Relaxed point defects in Rh3Y8Pd21 (P4mm)

Each is one defect in a periodic cell, named by the atoms that it adds and removes. Nearby atoms may have rearranged, and its site needn't be the most stable one. Unless it was free, the lattice is the bulk crystal's, which may come from another functional.

One interstitial B atom (BPd168Rh24Y64), relaxed in r2SCAN with the lattice free:
257
Lattice="8.1677 0 0 8.1677 8.1677 0 -20.4191 -20.4191 65.484" pbc="T T T"
Rh 0.001 0 1.835
Rh 4.085 0 1.926
Y 2.056 2.055 1.932
Y 6.114 2.055 1.932
Rh 4.085 4.084 1.943
Rh 8.169 4.084 1.926
Y 6.114 6.113 1.932
Y 10.223 6.113 1.932
B 0.001 0 3.926
Rh 2.132 0 3.923
Rh 6.038 0 3.923
Rh 4.085 2.061 3.917
Rh 8.169 2.131 3.923
Rh 6.108 4.084 3.917
Rh 10.229 4.084 3.917
Rh 8.169 6.037 3.923
Rh 12.252 6.107 3.917
Rh 4.085 0 5.912
Y 2.056 2.055 5.927
Y 6.113 2.055 5.927
Rh 4.085 4.084 5.896
Rh 8.169 4.084 5.912
Y 6.113 6.113 5.927
Y 10.224 6.113 5.927
Rh 0.001 0 6.003
Pd 0.001 -2.052 7.964
Pd 4.085 -2.044 7.962
Pd 2.053 0 7.964
Pd 6.117 0 7.964
Pd 4.085 2.044 7.962
Pd 8.169 2.052 7.964
Pd 6.124 4.084 7.962
Pd 10.213 4.084 7.962
Y -2.039 -2.04 10.034
Y 2.041 -2.04 10.034
Pd 0.001 0 10.016
Pd 4.085 0 10.015
Y 2.041 2.041 10.034
Y 6.128 2.041 10.034
Pd 4.085 4.084 10.006
Pd 8.169 4.084 10.015
Pd 0.001 -2.041 12.076
Pd 4.085 -2.043 12.074
Pd 2.043 0 12.076
Pd 6.127 0 12.076
Pd 4.085 2.043 12.074
Pd 8.169 2.042 12.076
Pd 6.125 4.084 12.074
Pd 10.212 4.084 12.074
Pd -4.083 -4.084 14.132
Pd 0.001 -4.084 14.129
Y -2.041 -2.042 14.138
Y 2.043 -2.042 14.138
Pd 0.001 0 14.129
Pd 4.085 0 14.129
Y 2.043 2.042 14.138
Y 6.126 2.042 14.138
Pd -2.041 -4.084 16.188
Pd 2.043 -4.084 16.188
Pd 0.001 -2.042 16.187
Pd 4.085 -2.041 16.188
Pd 2.043 0 16.187
Pd 6.127 0 16.187
Pd 4.085 2.042 16.188
Pd 8.169 2.042 16.187
Pd -4.083 -4.084 18.244
Pd 0.001 -4.084 18.245
Y -2.041 -2.042 18.246
Y 2.043 -2.042 18.246
Pd 0.001 0 18.244
Pd 4.085 0 18.245
Y 2.043 2.042 18.246
Y 6.127 2.042 18.246
Pd -4.083 -6.126 20.3
Pd 0.001 -6.126 20.3
Pd -2.041 -4.084 20.3
Pd 2.043 -4.084 20.3
Pd 0.001 -2.042 20.3
Pd 4.085 -2.042 20.3
Pd 2.043 0 20.3
Pd 6.127 0 20.3
Y -6.125 -6.126 22.355
Y -2.041 -6.126 22.355
Pd -4.083 -4.084 22.354
Pd 0.001 -4.084 22.354
Y -2.041 -2.042 22.355
Y 2.043 -2.042 22.355
Pd 0.001 0 22.355
Pd 4.085 0 22.354
Pd -4.083 -6.126 24.41
Pd 0.001 -6.126 24.41
Pd -2.041 -4.084 24.41
Pd 2.043 -4.084 24.41
Pd 0.001 -2.042 24.41
Pd 4.085 -2.042 24.41
Pd 2.043 0 24.41
Pd 6.127 0 24.41
Pd -8.167 -8.167 26.465
Pd -4.083 -8.167 26.465
Y -6.125 -6.126 26.465
Y -2.041 -6.126 26.465
Pd -4.083 -4.084 26.465
Pd 0.001 -4.084 26.465
Y -2.041 -2.042 26.465
Y 2.043 -2.042 26.465
Pd -6.125 -8.167 28.52
Pd -2.041 -8.167 28.52
Pd -4.083 -6.126 28.52
Pd 0.001 -6.126 28.52
Pd -2.041 -4.084 28.52
Pd 2.043 -4.084 28.52
Pd 0.001 -2.042 28.52
Pd 4.085 -2.042 28.52
Pd -8.167 -8.167 30.575
Pd -4.083 -8.167 30.575
Y -6.125 -6.126 30.575
Y -2.041 -6.126 30.575
Pd -4.083 -4.084 30.575
Pd 0.001 -4.084 30.575
Y -2.041 -2.042 30.575
Y 2.043 -2.042 30.575
Pd -6.125 -8.167 32.63
Pd -2.041 -8.167 32.63
Pd -4.083 -6.126 32.63
Pd 0.001 -6.126 32.63
Pd -2.041 -4.084 32.63
Pd 2.043 -4.084 32.63
Pd 0.001 -2.042 32.63
Pd 4.085 -2.042 32.63
Y -10.209 -10.209 34.685
Y -6.125 -10.209 34.685
Pd -8.167 -8.167 34.684
Pd -4.083 -8.167 34.684
Y -6.125 -6.126 34.685
Y -2.041 -6.126 34.685
Pd -4.083 -4.084 34.685
Pd 0.001 -4.084 34.684
Pd -8.167 -10.209 36.739
Pd -4.083 -10.209 36.74
Pd -6.125 -8.167 36.739
Pd -2.041 -8.167 36.739
Pd -4.083 -6.126 36.74
Pd 0.001 -6.126 36.739
Pd -2.041 -4.084 36.74
Pd 2.043 -4.084 36.74
Y -10.209 -10.209 38.795
Y -6.125 -10.209 38.795
Pd -8.167 -8.167 38.795
Pd -4.083 -8.167 38.795
Y -6.125 -6.126 38.795
Y -2.041 -6.126 38.795
Pd -4.083 -4.084 38.795
Pd 0.001 -4.084 38.795
Pd -10.209 -12.251 40.849
Pd -6.125 -12.251 40.849
Pd -8.167 -10.209 40.849
Pd -4.083 -10.209 40.849
Pd -6.125 -8.167 40.849
Pd -2.041 -8.167 40.849
Pd -4.083 -6.126 40.849
Pd 0.001 -6.126 40.849
Pd -12.251 -12.251 42.904
Pd -8.167 -12.251 42.904
Y -10.209 -10.209 42.904
Y -6.125 -10.209 42.904
Pd -8.167 -8.167 42.904
Pd -4.083 -8.167 42.904
Y -6.125 -6.126 42.904
Y -2.041 -6.126 42.904
Pd -10.209 -12.251 44.959
Pd -6.125 -12.251 44.959
Pd -8.167 -10.209 44.959
Pd -4.083 -10.209 44.959
Pd -6.125 -8.167 44.959
Pd -2.041 -8.167 44.959
Pd -4.083 -6.126 44.959
Pd 0.001 -6.126 44.959
Y -14.292 -14.293 47.015
Y -10.209 -14.293 47.015
Pd -12.251 -12.251 47.014
Pd -8.167 -12.251 47.014
Y -10.209 -10.209 47.015
Y -6.125 -10.209 47.015
Pd -8.167 -8.167 47.015
Pd -4.083 -8.167 47.014
Pd -12.251 -14.293 49.069
Pd -8.167 -14.293 49.069
Pd -10.209 -12.251 49.069
Pd -6.125 -12.251 49.069
Pd -8.167 -10.209 49.069
Pd -4.083 -10.209 49.069
Pd -6.125 -8.167 49.069
Pd -2.041 -8.167 49.069
Y -14.292 -14.293 51.123
Y -10.209 -14.293 51.123
Pd -12.251 -12.251 51.124
Pd -8.167 -12.251 51.125
Y -10.209 -10.21 51.123
Y -6.125 -10.21 51.123
Pd -8.167 -8.167 51.125
Pd -4.083 -8.167 51.125
Pd -14.292 -16.335 53.18
Pd -10.209 -16.335 53.18
Pd -12.251 -14.293 53.18
Pd -8.167 -14.293 53.18
Pd -10.209 -12.251 53.18
Pd -6.125 -12.251 53.18
Pd -8.167 -10.21 53.18
Pd -4.083 -10.21 53.18
Pd -16.334 -16.335 55.236
Pd -12.251 -16.335 55.236
Y -14.292 -14.293 55.232
Y -10.209 -14.293 55.232
Pd -12.251 -12.251 55.237
Pd -8.167 -12.251 55.236
Y -10.209 -10.21 55.232
Y -6.125 -10.21 55.232
Pd -14.292 -16.335 57.292
Pd -10.209 -16.335 57.292
Pd -12.251 -14.294 57.293
Pd -8.167 -14.293 57.292
Pd -10.208 -12.251 57.293
Pd -6.125 -12.251 57.293
Pd -8.167 -10.21 57.292
Pd -4.083 -10.209 57.293
Y -18.376 -18.377 59.338
Y -14.293 -18.377 59.338
Y -14.293 -14.293 59.338
Y -10.208 -14.293 59.338
Pd -16.334 -16.335 59.352
Pd -12.251 -16.335 59.357
Pd -12.251 -12.251 59.355
Pd -8.167 -12.251 59.357
Pd -16.334 -18.376 61.396
Pd -12.251 -18.379 61.398
Pd -14.294 -16.335 61.396
Pd -10.207 -16.335 61.396
Pd -12.251 -14.291 61.398
Pd -8.167 -14.294 61.396
Pd -10.211 -12.251 61.398
Pd -6.123 -12.251 61.398
Pd -12.251 -16.335 63.443
Pd -8.167 -12.251 63.443
Y -18.376 -18.377 63.47
Y -14.293 -18.377 63.47
Pd -16.334 -16.335 63.452
Y -14.293 -14.293 63.47
Y -10.208 -14.293 63.47
Pd -12.251 -12.251 63.453
Rh -16.334 -18.373 65.473
Rh -12.251 -18.361 65.472
Rh -14.297 -16.335 65.473
Rh -10.204 -16.335 65.473
Rh -12.251 -14.309 65.472
Rh -8.167 -14.298 65.473
Rh -10.193 -12.251 65.472
Rh -6.141 -12.251 65.472
